Relaxed structures from a DFT study of these cases:
- isopropoxodimethylaluminium adsorbed on a full inhibitor layer of butanethiol (bound by BuSH → C4H9S* + ½ H2; 5.7 per nm²) on bare Ru(0001)
- the reaction [C4H9S]* + AlMe2(OiPr) → Me* + [C4H9S]AlMe(OiPr) (AlMe2(OiPr) = isopropoxodimethylaluminium) at a full inhibitor layer of butanethiol (bound by BuSH → C4H9S* + ½ H2; 5.7 per nm²) on bare Ru(0001)
- the reaction AlMe2(OiPr) → AlMe(OiPr)* + Me* (AlMe2(OiPr) = isopropoxodimethylaluminium) at a full inhibitor layer of butanethiol (bound by BuSH → C4H9S* + ½ H2; 5.7 per nm²) on bare Ru(0001)
- isopropoxodimethylaluminium adsorbed on a full inhibitor layer of butanethiol (bound by BuSH → C4H9S* + ½ H2; 5.7 per nm²), less one molecule per cell, on bare Ru(0001)
- the reaction [C4H9S]* + AlMe2(OiPr) → Me* + [C4H9S]AlMe(OiPr)* (AlMe2(OiPr) = isopropoxodimethylaluminium) at a full inhibitor layer of butanethiol (bound by BuSH → C4H9S* + ½ H2; 5.7 per nm²), less one molecule per cell, on bare Ru(0001)
- the reaction AlMe2(OiPr) → AlMe(OiPr)* + Me* (AlMe2(OiPr) = isopropoxodimethylaluminium) at a full inhibitor layer of butanethiol (bound by BuSH → C4H9S* + ½ H2; 5.7 per nm²), less one molecule per cell, on bare Ru(0001)

They can include metastable forms and reference structures, such as a clean host or a free molecule. Learned potentials proposed many of the starting structures, and made any amorphous part.

A slab (AlC41H94ORu100S9), relaxed in r2SCAN+rVV10 with the first 50 atoms held:
246
Lattice="13.485 0 0 -6.7425 11.6784 0 0 0 32.5" pbc="T T F"
Ru 0 1.557 6
Ru 2.697 1.557 6
Ru 5.394 1.557 6
Ru 8.091 1.557 6
Ru 10.788 1.557 6
Ru -1.349 3.893 6
Ru 1.348 3.893 6
Ru 4.045 3.893 6
Ru 6.742 3.893 6
Ru 9.439 3.893 6
Ru -2.697 6.229 6
Ru 0 6.229 6
Ru 2.697 6.229 6
Ru 5.394 6.229 6
Ru 8.091 6.229 6
Ru -4.046 8.564 6
Ru -1.349 8.564 6
Ru 1.348 8.564 6
Ru 4.045 8.564 6
Ru 6.742 8.564 6
Ru -5.394 10.9 6
Ru -2.697 10.9 6
Ru 0 10.9 6
Ru 2.697 10.9 6
Ru 5.394 10.9 6
Ru 1.348 0.779 8.126
Ru 4.045 0.779 8.126
Ru 6.742 0.779 8.126
Ru 9.439 0.779 8.126
Ru 12.136 0.779 8.126
Ru 0 3.114 8.126
Ru 2.697 3.114 8.126
Ru 5.394 3.114 8.126
Ru 8.091 3.114 8.126
Ru 10.788 3.114 8.126
Ru -1.349 5.45 8.126
Ru 1.348 5.45 8.126
Ru 4.045 5.45 8.126
Ru 6.742 5.45 8.126
Ru 9.439 5.45 8.126
Ru -2.697 7.786 8.126
Ru 0 7.786 8.126
Ru 2.697 7.786 8.126
Ru 5.394 7.786 8.126
Ru 8.091 7.786 8.126
Ru -4.046 10.121 8.126
Ru -1.349 10.121 8.126
Ru 1.348 10.121 8.126
Ru 4.045 10.121 8.126
Ru 6.742 10.121 8.126
Ru -0.008 1.555 10.249
Ru 2.696 1.557 10.213
Ru 8.072 1.552 10.225
Ru 10.794 1.556 10.224
Ru 1.336 3.881 10.222
Ru 4.043 3.893 10.231
Ru 6.749 3.904 10.227
Ru 9.447 3.898 10.24
Ru -2.704 6.229 10.242
Ru -0.015 6.223 10.228
Ru 2.702 6.232 10.216
Ru 5.411 6.225 10.238
Ru -4.041 8.579 10.247
Ru -1.35 8.571 10.232
Ru 1.36 8.563 10.239
Ru 4.05 8.567 10.233
Ru -5.379 10.897 10.247
Ru 2.699 10.895 10.243
Ru 5.406 1.546 10.255
Ru -1.368 3.888 10.282
Ru 8.114 6.221 10.275
Ru 6.747 8.567 10.263
Ru -2.689 10.897 10.258
Ru -0.007 10.906 10.276
Ru 5.393 10.919 10.28
Ru 9.442 0.771 12.244
Ru 1.338 0.799 12.289
Ru 4.006 0.797 12.33
Ru 2.717 3.082 12.259
Ru 8.066 3.14 12.266
Ru 10.797 3.117 12.321
Ru -0.01 3.161 12.348
Ru 5.393 3.161 12.288
Ru 1.352 5.441 12.254
Ru 4.102 5.437 12.289
Ru 6.714 5.452 12.278
Ru 2.699 7.748 12.296
Ru -2.704 7.771 12.297
Ru -0.012 7.797 12.287
Ru 5.416 7.79 12.308
Ru 8.085 7.796 12.331
Ru 1.378 10.1 12.316
Ru 4.048 10.072 12.335
Ru 6.775 10.109 12.307
Ru 6.801 0.805 12.384
Ru -1.317 5.426 12.354
Ru -4.031 10.131 12.37
Ru -1.334 10.099 12.411
Ru 12.141 0.762 12.537
Ru 9.415 5.42 12.575
S 2.688 6.132 13.975
S 0.188 0.15 14.141
S 4.016 2.396 14.103
S -3.935 7.138 14.095
S -0.001 9.202 14.122
S 10.541 1.285 14.153
H 8.031 1.372 14.328
S 8.543 4.066 14.324
S -0.377 4.501 14.317
S 4.6 8.755 14.251
Al 5.287 0.123 14.415
C -4.078 10.122 14.516
C 7.092 0.993 14.715
H -4.975 9.599 14.845
H -3.203 9.604 14.912
H -4.096 11.131 14.927
H 6.236 4.603 14.979
H 6.66 1.805 15.308
H 2.258 3.514 15.312
H 2.669 11.159 15.278
H 7.369 0.159 15.366
C 7.221 4.835 15.396
H 7.353 5.922 15.365
H 6.711 8.543 15.394
H -2.501 4.372 15.497
C 10.219 0.14 15.6
H 2.334 1.765 15.599
H 0.331 2.01 15.646
C 2.915 2.682 15.574
H -1.599 2.893 15.649
H 1.181 6.761 15.612
C 2.271 6.753 15.628
H 2.666 7.769 15.617
C 5.785 9.07 15.631
C -1.509 3.973 15.684
H 6.01 10.133 15.656
H 4.368 11.206 15.729
C -0.003 0.982 15.792
C -3.493 6.7 15.839
H -2.402 6.714 15.856
H -0.44 7.649 15.916
C -0.409 8.739 15.9
H 12.412 1 15.973
H 9.662 5.668 15.957
H -1.421 9.115 16.056
O -1.981 11.67 16.055
H 1.599 8.922 16.582
H 0.708 10.398 16.612
H 8.971 1.515 16.679
H 3.869 5.852 16.739
C 9.89 0.942 16.844
C 3.719 2.869 16.84
H 7.042 3.243 16.836
H 4.319 3.778 16.772
C 7.396 4.279 16.807
H 2.346 4.973 16.772
C 2.784 5.966 16.805
H 8.313 7.673 16.762
C 0.628 9.336 16.846
H 1.769 0.481 16.916
H 4.41 2.035 16.883
H 5.094 7.499 16.917
C -4.095 7.565 16.928
H -3.678 8.575 16.898
C 5.154 8.591 16.926
H -6.146 10.893 16.887
C 0.697 0.299 16.954
H 10.67 1.689 17.01
H 8.467 4.224 17.041
C -0.916 4.436 17.003
H -0.834 5.531 17.012
H 4.121 8.959 16.973
H 0.115 4.064 17.083
H -1.196 10.39 17.409
C -1.649 11.369 17.385
H 7.068 0.604 17.485
H 5.616 5.084 17.727
H 7.009 6.132 17.839
H -3.584 10.52 17.781
C 6.697 5.083 17.899
C 6.112 0.652 18.006
H 5.784 1.688 17.982
H 2.794 7.7 18.031
H 2.187 11.055 17.97
C 9.757 0.077 18.094
H 2.217 2.005 18.097
C 2.86 2.882 18.106
H 2.173 3.729 18.093
H 10.744 4.333 18.146
C 2.383 6.69 18.083
H 1.297 6.801 18.067
H 6.967 8.848 18.058
H 11.699 2.875 18.181
C -1.713 3.963 18.214
C 5.9 9.067 18.164
H 5.824 10.154 18.214
H 3.911 11.135 18.207
C -2.9 11.24 18.234
H 3.322 0.506 18.324
H 12.504 0.561 18.255
C 0.089 0.796 18.269
H 0.142 1.888 18.299
H 9.194 5.916 18.282
C -3.832 6.907 18.283
H -2.759 6.731 18.383
H -0.637 7.265 18.375
H -1.707 8.656 18.439
C 0.399 9.176 18.377
C -0.748 8.269 18.786
H 1.32 8.814 18.834
H 0.233 10.157 18.819
H 6.283 0.396 19.055
H 8.689 1.579 19.237
H -2.643 10.895 19.241
C 6.996 4.53 19.287
C 9.544 0.908 19.354
C 3.661 2.903 19.402
H 6.688 3.484 19.366
H 4.378 3.723 19.414
H 3.853 5.837 19.436
C 2.788 6.069 19.409
C 0.713 0.226 19.54
H 4.22 1.978 19.546
C -1.088 4.375 19.54
H 8.067 4.569 19.504
H 5.476 7.386 19.466
C -4.336 7.692 19.486
H 8.058 7.719 19.514
C 5.373 8.473 19.46
H -3.978 8.724 19.469
H -5.921 10.82 19.483
H 10.418 1.528 19.569
H -0.071 3.981 19.627
H 2.239 5.153 19.617
H -1.028 5.461 19.638
H 4.313 8.705 19.595
H 1.704 0.641 19.728
H -0.807 8.175 19.873
H 6.478 5.09 20.07
H 9.359 0.276 20.225
H 2.585 6.764 20.228
H 3.004 3.028 20.267
H 5.911 8.866 20.326
H 0.092 0.457 20.408
H -1.664 3.996 20.388
H -3.997 7.235 20.418

A slab (AlC41H94ORu100S9), relaxed in r2SCAN+rVV10 with the first 50 atoms held:
246
Lattice="13.485 0 0 -6.7425 11.6784 0 0 0 32.5" pbc="T T F"
Ru 0 1.557 6
Ru 2.697 1.557 6
Ru 5.394 1.557 6
Ru 8.091 1.557 6
Ru 10.788 1.557 6
Ru -1.349 3.893 6
Ru 1.348 3.893 6
Ru 4.045 3.893 6
Ru 6.742 3.893 6
Ru 9.439 3.893 6
Ru -2.697 6.229 6
Ru 0 6.229 6
Ru 2.697 6.229 6
Ru 5.394 6.229 6
Ru 8.091 6.229 6
Ru -4.046 8.564 6
Ru -1.349 8.564 6
Ru 1.348 8.564 6
Ru 4.045 8.564 6
Ru 6.742 8.564 6
Ru -5.394 10.9 6
Ru -2.697 10.9 6
Ru 0 10.9 6
Ru 2.697 10.9 6
Ru 5.394 10.9 6
Ru 1.348 0.779 8.126
Ru 4.045 0.779 8.126
Ru 6.742 0.779 8.126
Ru 9.439 0.779 8.126
Ru 12.136 0.779 8.126
Ru 0 3.114 8.126
Ru 2.697 3.114 8.126
Ru 5.394 3.114 8.126
Ru 8.091 3.114 8.126
Ru 10.788 3.114 8.126
Ru -1.349 5.45 8.126
Ru 1.348 5.45 8.126
Ru 4.045 5.45 8.126
Ru 6.742 5.45 8.126
Ru 9.439 5.45 8.126
Ru -2.697 7.786 8.126
Ru 0 7.786 8.126
Ru 2.697 7.786 8.126
Ru 5.394 7.786 8.126
Ru 8.091 7.786 8.126
Ru -4.046 10.121 8.126
Ru -1.349 10.121 8.126
Ru 1.348 10.121 8.126
Ru 4.045 10.121 8.126
Ru 6.742 10.121 8.126
Ru -0.005 1.558 10.249
Ru 2.701 1.555 10.22
Ru 8.07 1.55 10.228
Ru 10.795 1.557 10.222
Ru 1.342 3.883 10.235
Ru 4.045 3.896 10.236
Ru 6.747 3.903 10.228
Ru 9.445 3.898 10.24
Ru -2.701 6.227 10.238
Ru -0.013 6.216 10.227
Ru 2.703 6.231 10.219
Ru 5.408 6.226 10.239
Ru -4.045 8.58 10.236
Ru -1.349 8.569 10.218
Ru 1.363 8.565 10.235
Ru 4.048 8.566 10.244
Ru -5.379 10.897 10.239
Ru 2.706 10.897 10.241
Ru 5.407 1.546 10.263
Ru -1.367 3.889 10.282
Ru 8.113 6.221 10.271
Ru 6.743 8.565 10.256
Ru -2.687 10.897 10.254
Ru -0.004 10.913 10.273
Ru 5.393 10.921 10.275
Ru 9.442 0.773 12.246
Ru 1.347 0.799 12.283
Ru 4.016 0.793 12.339
Ru 2.717 3.08 12.266
Ru 8.066 3.145 12.268
Ru 10.795 3.116 12.319
Ru 5.383 3.159 12.296
Ru 1.355 5.444 12.268
Ru 4.09 5.439 12.299
Ru 6.706 5.454 12.277
Ru -2.714 7.772 12.277
Ru -0.017 7.803 12.267
Ru 2.692 7.766 12.307
Ru 5.405 7.797 12.312
Ru 8.08 7.802 12.319
Ru 1.38 10.098 12.313
Ru 4.053 10.077 12.344
Ru 6.773 10.112 12.3
Ru 6.797 0.808 12.395
Ru -0.008 3.163 12.351
Ru -1.316 5.428 12.357
Ru -4.026 10.131 12.354
Ru -1.351 10.101 12.39
Ru 12.147 0.762 12.537
Ru 9.42 5.406 12.57
S 2.723 6.158 13.989
S 0.197 0.074 14.104
S 10.551 1.348 14.132
S -3.944 7.138 14.058
S 0.047 9.236 14.062
S 4.115 2.304 14.169
H 7.971 1.391 14.306
S 8.543 4.064 14.341
S -0.39 4.488 14.321
S 4.592 8.734 14.286
Al 5.303 0.057 14.476
C -4.029 10.117 14.492
C 7.06 1.004 14.757
H -4.92 9.573 14.802
H 7.021 5.894 14.854
H -3.152 9.606 14.89
H -4.066 11.12 14.918
H 6.242 4.315 15.046
H 1.975 2.067 15.167
H 2.484 3.748 15.196
H 6.627 1.829 15.328
C 7.153 4.882 15.258
H 6.647 9.581 15.319
H 2.493 11.434 15.322
H 7.382 0.212 15.438
C 2.803 2.728 15.415
H 10.927 4.173 15.421
C 10.175 0.234 15.584
H 6.361 7.867 15.593
C 5.888 8.854 15.6
H 4.191 11.133 15.562
H -1.462 2.856 15.74
C -1.526 3.938 15.68
H 0.146 7.517 15.722
C -0.037 0.716 15.829
H 0.151 1.789 15.768
C 2.634 6.289 15.822
C -3.341 6.897 15.781
H -2.301 7.221 15.753
C 0.009 8.597 15.806
H -3.359 5.818 15.932
H 12.391 0.572 16.01
H 2.376 7.328 16.007
H 1.781 5.659 16.098
H 2.051 9.122 16.133
O -1.906 11.405 16.109
H -1.001 8.803 16.165
H 4.717 6.555 16.25
H 4.185 4.897 16.362
C 3.892 5.923 16.587
C 1.086 9.288 16.624
H 0.925 10.364 16.551
H -4.126 8.684 16.685
H 9.419 1.842 16.782
C 3.284 2.546 16.838
C 7.455 4.911 16.751
H 8.3 7.302 16.801
H -5.907 10.666 16.792
C 0.76 0.065 16.948
C 10.108 0.999 16.892
H 7.77 2.807 16.949
H 8.495 5.203 16.913
H -1.216 5.661 16.942
C -4.14 7.607 16.857
C 5.253 9.151 16.947
H 1.787 0.431 16.952
H 3.538 1.497 16.988
H 4.211 3.103 17
C -1.071 4.576 16.98
H 4.266 8.677 16.999
H 5.073 10.221 17.031
H 11.08 1.449 17.104
H 0.007 4.423 17.094
H 6.839 5.687 17.217
H 6.163 3.321 17.371
C -1.563 11.109 17.436
H 6.843 0.828 17.509
C 7.217 3.596 17.465
H -0.951 10.204 17.459
H 1.309 2.429 17.634
H 1.951 4.034 17.607
C 2.217 2.998 17.826
H -3.437 10.081 17.753
H 0.887 6.741 17.92
H 6.319 7.628 17.984
H 3.478 10.855 18.045
H 1.895 11.573 18.012
C 9.698 0.135 18.086
C 5.982 0.537 18.109
H 10.621 4.112 18.081
C 3.641 6.106 18.089
C 6.102 8.69 18.119
C 1.152 8.901 18.12
H 7.076 9.182 18.076
H -1.607 2.918 18.228
C -1.78 3.997 18.199
C -3.552 7.254 18.223
H 5.811 11.556 18.245
C 0.053 0.351 18.28
H 5.366 1.425 18.262
H -3.369 6.176 18.255
H 3.464 7.166 18.285
H -0.579 7.614 18.329
H -2.569 7.729 18.31
C -2.803 10.805 18.262
H 3.353 0.028 18.425
H -0.154 1.424 18.357
H 2.706 5.609 18.355
H 2.201 8.894 18.428
C 0.498 7.579 18.497
H 0.682 9.691 18.713
H 4.978 4.55 18.78
C 7.626 3.649 18.929
H 5.653 6.163 18.927
H 8.702 3.816 19.024
C 4.734 5.587 19.009
H 6.337 0.204 19.089
H -2.523 10.404 19.24
C 2.608 2.87 19.294
C 9.974 0.8 19.429
H 7.383 2.72 19.449
H 8.114 7.126 19.394
C -4.405 7.635 19.423
H 9.468 1.763 19.504
H 3.117 1.925 19.49
H 7.128 4.466 19.454
C -1.316 4.608 19.513
H -4.592 8.71 19.459
C 5.463 8.925 19.481
H -5.709 10.524 19.507
C -5.965 11.582 19.541
H 11.043 0.98 19.569
H 3.285 3.664 19.601
H -0.237 4.474 19.639
H -1.517 5.68 19.55
H 0.659 7.357 19.555
H 4.523 8.38 19.579
H 5.245 9.983 19.641
H 1.698 0.46 19.695
H 1.731 2.914 19.944
H 4.418 5.633 20.054
H 9.63 0.174 20.256
H 6.121 8.599 20.29
H 0.146 0.062 20.419
H -1.814 4.142 20.367
H -3.908 7.353 20.354

A slab (C36H81Ru100S9), relaxed in r2SCAN+rVV10 with the first 50 atoms held:
226
Lattice="13.485 0 0 -6.7425 11.6784 0 0 0 27.5" pbc="T T F"
Ru 0 1.557 6
Ru 2.697 1.557 6
Ru 5.394 1.557 6
Ru 8.091 1.557 6
Ru 10.788 1.557 6
Ru -1.349 3.893 6
Ru 1.348 3.893 6
Ru 4.045 3.893 6
Ru 6.742 3.893 6
Ru 9.439 3.893 6
Ru -2.697 6.229 6
Ru 0 6.229 6
Ru 2.697 6.229 6
Ru 5.394 6.229 6
Ru 8.091 6.229 6
Ru -4.046 8.564 6
Ru -1.349 8.564 6
Ru 1.348 8.564 6
Ru 4.045 8.564 6
Ru 6.742 8.564 6
Ru -5.394 10.9 6
Ru -2.697 10.9 6
Ru 0 10.9 6
Ru 2.697 10.9 6
Ru 5.394 10.9 6
Ru 1.348 0.779 8.126
Ru 4.045 0.779 8.126
Ru 6.742 0.779 8.126
Ru 9.439 0.779 8.126
Ru 12.136 0.779 8.126
Ru 0 3.114 8.126
Ru 2.697 3.114 8.126
Ru 5.394 3.114 8.126
Ru 8.091 3.114 8.126
Ru 10.788 3.114 8.126
Ru -1.349 5.45 8.126
Ru 1.348 5.45 8.126
Ru 4.045 5.45 8.126
Ru 6.742 5.45 8.126
Ru 9.439 5.45 8.126
Ru -2.697 7.786 8.126
Ru 0 7.786 8.126
Ru 2.697 7.786 8.126
Ru 5.394 7.786 8.126
Ru 8.091 7.786 8.126
Ru -4.046 10.121 8.126
Ru -1.349 10.121 8.126
Ru 1.348 10.121 8.126
Ru 4.045 10.121 8.126
Ru 6.742 10.121 8.126
Ru 5.396 1.548 10.228
Ru 2.707 1.563 10.223
Ru 8.086 1.552 10.232
Ru 10.795 1.554 10.239
Ru 1.346 3.878 10.241
Ru 4.044 3.892 10.249
Ru 6.744 3.897 10.248
Ru -2.71 6.23 10.239
Ru -0.016 6.222 10.23
Ru 2.701 6.231 10.222
Ru 5.405 6.224 10.247
Ru -4.048 8.567 10.243
Ru -1.344 8.565 10.22
Ru 1.363 8.565 10.241
Ru -5.393 10.897 10.241
Ru -2.707 10.897 10.229
Ru 2.709 10.9 10.249
Ru -0.005 1.553 10.262
Ru -1.369 3.889 10.28
Ru 9.442 3.906 10.257
Ru 8.108 6.219 10.276
Ru 4.047 8.568 10.251
Ru 6.737 8.562 10.258
Ru 0.003 10.91 10.251
Ru 5.392 10.924 10.285
Ru 1.371 0.776 12.29
Ru 4.029 0.756 12.307
Ru 6.769 0.782 12.328
Ru 9.422 0.763 12.279
Ru 2.68 3.088 12.272
Ru 5.378 3.135 12.313
Ru 8.08 3.144 12.297
Ru 10.786 3.125 12.342
Ru -1.319 5.431 12.346
Ru 1.349 5.447 12.27
Ru 4.079 5.424 12.312
Ru 6.702 5.444 12.289
Ru -2.717 7.79 12.288
Ru -0.02 7.811 12.289
Ru 2.694 7.776 12.305
Ru 5.405 7.798 12.315
Ru 8.08 7.826 12.332
Ru -4.024 10.141 12.277
Ru -1.366 10.09 12.315
Ru 1.363 10.114 12.325
Ru 6.776 10.096 12.295
Ru -0.002 3.169 12.354
Ru 4.059 10.091 12.356
Ru 12.202 0.761 12.566
Ru 9.407 5.423 12.617
S 5.355 1.51 14.026
S 2.696 6.178 13.975
S -0.011 9.313 14.048
S 10.583 1.459 14.079
S -3.95 7.223 14.084
S 0.314 0.204 14.218
S -0.369 4.551 14.306
S 4.729 8.791 14.311
S 8.504 4.088 14.391
H 6.568 5.639 14.507
H 6.26 4.031 15.17
C 6.993 4.842 15.152
H 1.572 1.924 15.329
H 6.755 9.71 15.392
H 8.906 0.605 15.497
H -2.503 4.576 15.478
H 3.58 11.22 15.468
C 9.993 0.575 15.604
C 0.684 1.361 15.625
H -2.183 6.976 15.627
H 6.538 7.965 15.596
C 6.03 8.931 15.628
H -1.807 11.508 15.639
C 4.829 0.918 15.7
H -0.15 2.056 15.681
C -1.524 4.157 15.704
H 3.765 1.157 15.779
H -1.652 3.079 15.758
C 2.497 6.2 15.79
C -3.259 7.071 15.784
H 0.161 7.865 15.937
C -0.108 8.918 15.852
H 1.419 6.125 15.956
H 4.279 5.06 16.128
H 2.857 7.187 16.096
H -1.162 9.037 16.108
H 2.801 4.119 16.224
H 9.848 6.133 16.196
H -3.277 9.182 16.206
H 1.814 9.707 16.392
C 3.246 5.086 16.491
C 7.219 5.422 16.543
H 7.815 6.336 16.473
H 0.498 10.862 16.487
H 6.707 1.398 16.623
C -3.615 8.246 16.67
C 0.767 9.822 16.698
C 5.636 1.521 16.828
H -4.703 8.333 16.759
H -5.011 11.6 16.84
C 0.875 0.605 16.923
C 10.436 1.19 16.912
H 10.159 2.249 16.924
H 5.449 2.599 16.868
H 6.24 5.744 16.927
H -0.782 5.8 16.879
H 11.528 1.144 17.009
C -0.904 4.713 16.975
C 5.362 9.164 16.972
H 4.945 10.178 16.996
H 0.112 4.309 17.083
H 4.507 8.483 17.079
H 6.741 11.653 17.115
H 8.865 4.207 17.198
C 7.861 4.47 17.546
H 7.304 3.529 17.568
H 1.932 2.211 17.881
H -1.901 7.988 17.944
H 8.696 0.536 17.96
C 3.225 5.294 18.004
H 7.163 9.642 18.047
C 9.78 0.493 18.098
C 1.076 1.56 18.096
H -2.712 4.822 18.142
H 0.831 7.368 18.105
H 6.702 7.954 18.142
C -2.988 8.075 18.052
H 3.298 11.107 18.094
H -1.311 11.474 18.074
C 5.281 0.875 18.164
H 0.207 2.223 18.167
C -1.702 4.41 18.239
H 3.619 6.293 18.224
C 6.302 8.975 18.158
C 0.618 9.535 18.196
H -1.826 3.327 18.337
H 4.21 1.015 18.355
H 5.077 4.275 18.434
H 2.187 5.295 18.358
H 2.332 8.238 18.406
H -3.314 7.121 18.48
H -0.444 9.531 18.462
H 3.656 3.25 18.595
C 1.261 8.226 18.627
H -3.07 10.176 18.564
C 4.036 4.26 18.763
H 1.065 10.357 18.762
C 7.928 5.063 18.946
H 8.484 6.004 18.95
C -3.331 9.211 19.004
H 7.159 1.258 19.183
H -4.401 9.228 19.223
C 6.088 1.4 19.345
H 6.928 5.279 19.334
H 2.161 0.195 19.391
C 1.282 0.843 19.424
C 10.153 1.115 19.436
H -0.931 6.05 19.432
H 9.835 2.16 19.483
H 5.919 2.466 19.505
C -1.037 4.963 19.491
C 5.612 9.239 19.489
H 5.218 10.259 19.529
H 11.236 1.094 19.593
H 8.418 4.385 19.649
H -0.035 4.542 19.618
H 4.768 8.558 19.635
H 0.421 0.213 19.663
H 1.142 8.052 19.698
H 4.023 4.445 19.84
H -2.796 9.119 19.952
H 1.417 1.551 20.244
H 9.686 0.585 20.27
H 5.82 0.878 20.266
H 6.294 9.112 20.332
H -1.613 4.731 20.39

A slab (C33H75Ru100S8), relaxed in r2SCAN+rVV10 with the first 50 atoms held:
216
Lattice="13.485 0 0 -6.7425 11.6784 0 0 0 32.5" pbc="T T F"
Ru 0 1.557 6
Ru 2.697 1.557 6
Ru 5.394 1.557 6
Ru 8.091 1.557 6
Ru 10.788 1.557 6
Ru -1.349 3.893 6
Ru 1.348 3.893 6
Ru 4.045 3.893 6
Ru 6.742 3.893 6
Ru 9.439 3.893 6
Ru -2.697 6.229 6
Ru 0 6.229 6
Ru 2.697 6.229 6
Ru 5.394 6.229 6
Ru 8.091 6.229 6
Ru -4.046 8.564 6
Ru -1.349 8.564 6
Ru 1.348 8.564 6
Ru 4.045 8.564 6
Ru 6.742 8.564 6
Ru -5.394 10.9 6
Ru -2.697 10.9 6
Ru 0 10.9 6
Ru 2.697 10.9 6
Ru 5.394 10.9 6
Ru 1.348 0.779 8.126
Ru 4.045 0.779 8.126
Ru 6.742 0.779 8.126
Ru 9.439 0.779 8.126
Ru 12.136 0.779 8.126
Ru 0 3.114 8.126
Ru 2.697 3.114 8.126
Ru 5.394 3.114 8.126
Ru 8.091 3.114 8.126
Ru 10.788 3.114 8.126
Ru -1.349 5.45 8.126
Ru 1.348 5.45 8.126
Ru 4.045 5.45 8.126
Ru 6.742 5.45 8.126
Ru 9.439 5.45 8.126
Ru -2.697 7.786 8.126
Ru 0 7.786 8.126
Ru 2.697 7.786 8.126
Ru 5.394 7.786 8.126
Ru 8.091 7.786 8.126
Ru -4.046 10.121 8.126
Ru -1.349 10.121 8.126
Ru 1.348 10.121 8.126
Ru 4.045 10.121 8.126
Ru 6.742 10.121 8.126
Ru 2.707 1.575 10.232
Ru 5.396 1.557 10.215
Ru 8.075 1.572 10.242
Ru 10.789 1.565 10.241
Ru 1.35 3.896 10.233
Ru 9.444 3.893 10.226
Ru -2.683 6.226 10.243
Ru 0.005 6.221 10.232
Ru 2.682 6.233 10.235
Ru 5.399 6.24 10.241
Ru 8.088 6.236 10.23
Ru -4.047 8.566 10.23
Ru -1.343 8.557 10.248
Ru 1.357 8.568 10.244
Ru 4.049 8.574 10.221
Ru 6.74 8.582 10.248
Ru -5.394 10.905 10.25
Ru -2.704 10.905 10.238
Ru 0.006 10.911 10.249
Ru 0.001 1.564 10.255
Ru -1.343 3.891 10.25
Ru 4.065 3.88 10.278
Ru 6.729 3.882 10.287
Ru 2.717 10.89 10.275
Ru 5.381 10.89 10.281
Ru 1.365 0.775 12.318
Ru 4.041 0.777 12.281
Ru 6.771 0.768 12.319
Ru 9.439 0.779 12.275
Ru 12.147 0.833 12.3
Ru 0.026 3.141 12.328
Ru 2.634 3.131 12.321
Ru 8.119 3.106 12.323
Ru 10.829 3.138 12.329
Ru 1.339 5.439 12.325
Ru 4.041 5.449 12.293
Ru 9.444 5.444 12.288
Ru -1.321 5.477 12.275
Ru 6.753 5.501 12.314
Ru -2.673 7.73 12.322
Ru 0.006 7.792 12.322
Ru 2.698 7.757 12.3
Ru 5.436 7.803 12.306
Ru 8.105 7.78 12.291
Ru -4.027 10.118 12.317
Ru -1.33 10.092 12.298
Ru 1.337 10.124 12.309
Ru 6.771 10.172 12.347
Ru 5.383 3.141 12.57
Ru 4.024 10.185 12.595
S 9.479 3.949 14.036
S 4.05 8.364 14.009
S -4.066 8.486 14.043
S 5.363 1.301 14.052
C 1.332 3.895 14.052
S 5.315 4.869 14.098
S -0.125 9.277 14.136
S 10.513 0.186 14.193
S -5.844 11.322 14.29
H 2.227 3.351 14.438
H 0.441 3.41 14.504
H 1.38 4.932 14.456
H -0.575 1.394 15.192
H -1.631 7.837 15.253
H 0.797 6.959 15.426
H 2.037 10.741 15.438
H -2.75 11.633 15.425
H 8.066 7.214 15.545
C 0.002 0.569 15.615
H 8.738 0.814 15.642
C 8.545 8.19 15.648
C -0.769 8.391 15.63
C 4.65 0.788 15.691
H 4.061 3.63 15.706
C 9.603 4.644 15.741
H -3.138 5.44 15.657
H 7.768 8.961 15.661
C 2.653 11.619 15.653
C 4.75 4.47 15.812
H 3.043 7.213 15.772
C 3.645 8.124 15.787
H 8.627 5.097 15.935
H 4.02 1.617 16.023
H 4.177 5.338 16.145
H 2.984 8.948 16.064
H 6.044 11.537 16.059
H 1.703 1.755 16.157
C 0.265 7.468 16.239
H 6.529 3.383 16.311
H -1.115 9.149 16.339
H -0.442 11.266 16.349
H 5.511 7.225 16.367
H 10.911 3.133 16.517
C 1.017 1.047 16.637
H -1.05 5.812 16.554
C 5.662 0.386 16.744
C 4.81 7.979 16.744
H 9.206 2.84 16.836
C 9.972 3.625 16.797
C 5.894 4.161 16.753
H -3.272 7.487 16.809
H 1.008 8.049 16.797
H 5.377 8.914 16.815
H -3.49 9.229 16.828
H 6.526 5.052 16.862
C -4.03 8.276 16.852
H 4.161 10.692 16.873
C 3.435 11.509 16.946
H 1.633 0.199 16.966
H 6.326 1.223 16.984
H 10.764 0.744 17.1
H 1.259 4.999 17.087
C -0.369 6.428 17.154
H -0.216 2.573 17.516
H -2.531 10.816 17.716
C 0.371 1.709 17.849
C 0.664 5.539 17.831
H -0.985 6.928 17.912
H 4.756 2.833 17.998
H 3.706 6.635 18
H 1.933 10.371 17.979
C -1.813 11.592 18.002
C 5.387 3.718 18.123
H -2.582 5.035 18.126
H 8.093 7.229 18.134
C 4.264 7.572 18.114
H 8.559 0.419 18.228
C 10.11 4.281 18.169
C 8.676 8.156 18.155
H 7.947 8.973 18.215
C 2.534 11.272 18.15
H -0.34 1.01 18.306
H 4.327 0.739 18.398
H 2.115 2.849 18.443
H 9.187 4.825 18.4
H 1.349 6.131 18.444
H 3.523 8.314 18.434
H 4.735 4.496 18.537
H 0.194 4.797 18.479
H 7.197 2.668 18.691
H -0.332 10.19 18.738
C 1.402 2.146 18.881
H 6.044 6.63 18.913
H 11.338 2.74 19.067
C 6.513 3.417 19.101
C -0.897 11.056 19.092
C 5.323 7.402 19.191
H 1.968 1.286 19.25
C 10.41 3.279 19.274
H 7.1 4.314 19.314
H 6.565 0.133 19.415
H 9.61 2.539 19.357
H -3.203 7.333 19.353
C -3.907 8.169 19.382
H 5.879 8.328 19.353
H -3.322 9.091 19.427
H 4.032 10.312 19.39
C 3.316 11.137 19.449
H 10.625 0.367 19.661
H 0.939 2.634 19.741
H -1.468 10.745 19.97
H 6.131 3.037 20.05
H 4.873 7.11 20.142
H 10.515 3.767 20.245
H -4.482 8.09 20.306
H 2.658 10.946 20.3
